Relaxed structures: RaBi2O6

In RaBi2O6, a fraction x of the Bi atoms was replaced by Sb. Every composition used one cell of 18 atoms with 4 of these sites, and the atoms and the lattice relaxed.

RaBi2O6 (C2/m), relaxed in r2SCAN (VASP):
{"group": "C2/m", "cell": {"a": 5.641, "b": 9.762, "c": 5.965, "beta": 90.02}, "sites": [["Bi", "4h", 0, 0.3334, 0.5], ["O", "4i", 0.1156, 0.5, 0.2992], ["O", "8j", 0.1923, 0.1923, 0.2995], ["Ra", "2a", 0, 0, 0]]}

RaBi2O6 (started in C2/m), relaxed in PBEsol (VASP):
{"group": "P-31m", "cell": {"a": 5.63, "c": 5.898}, "sites": [["Bi", "2d", "1/3", "2/3", 0.5], ["O", "6k", 0, 0.3835, 0.7042], ["Ra", "1a", 0, 0, 0]]}

RaBiSbO6 (C2), relaxed in r2SCAN (VASP):
{"group": "C2", "cell": {"a": 5.492, "b": 9.512, "c": 5.967, "beta": 90.0}, "sites": [["Bi", "2b", 0, 0.6667, 0.5], ["O", "4c", 0.1139, 0.4923, 0.694], ["O", "4c", 0.1817, 0.1969, 0.694], ["O", "4c", 0.2045, 0.8108, 0.694], ["Ra", "2a", 0, 0, 0], ["Sb", "2b", 0, 0.3333, 0.5]]}

RaBiSbO6 (started in C2), relaxed in PBEsol (VASP):
{"group": "P312", "cell": {"a": 5.496, "c": 5.907}, "sites": [["Bi", "1f", "2/3", "1/3", 0.5], ["O", "6l", 0.3187, 0.0447, 0.6977], ["Ra", "1c", "1/3", "2/3", 0], ["Sb", "1b", 0, 0, 0.5]]}

Ra2BiSb3O12 (C2), relaxed in PBEsol (VASP):
{"group": "C2", "cell": {"a": 13.013, "b": 9.403, "c": 5.418, "beta": 114.56}, "sites": [["Bi", "2a", 0, 0.9153, 0], ["O", "4c", 0.0951, 0.2532, 0.7104], ["O", "4c", 0.0952, 0.5552, 0.7883], ["O", "4c", 0.0956, 0.4404, 0.2896], ["O", "4c", 0.0994, 0.0621, 0.3027], ["O", "4c", 0.0995, 0.9505, 0.7812], ["O", "4c", 0.1001, 0.7391, 0.2101], ["Ra", "4c", 0.2499, 0.7498, 0.7544], ["Sb", "2a", 0, 0.5776, 0], ["Sb", "2b", 0, 0.0891, 0.5], ["Sb", "2b", 0, 0.4174, 0.5]]}

RaSb2O6 (C2/m), relaxed in r2SCAN (VASP):
{"group": "C2/m", "cell": {"a": 5.338, "b": 9.246, "c": 5.991, "beta": 90.0}, "sites": [["O", "4i", 0.1116, 0.5, 0.3121], ["O", "8j", 0.1942, 0.1943, 0.312], ["Ra", "2a", 0, 0, 0], ["Sb", "4h", 0, 0.3334, 0.5]]}
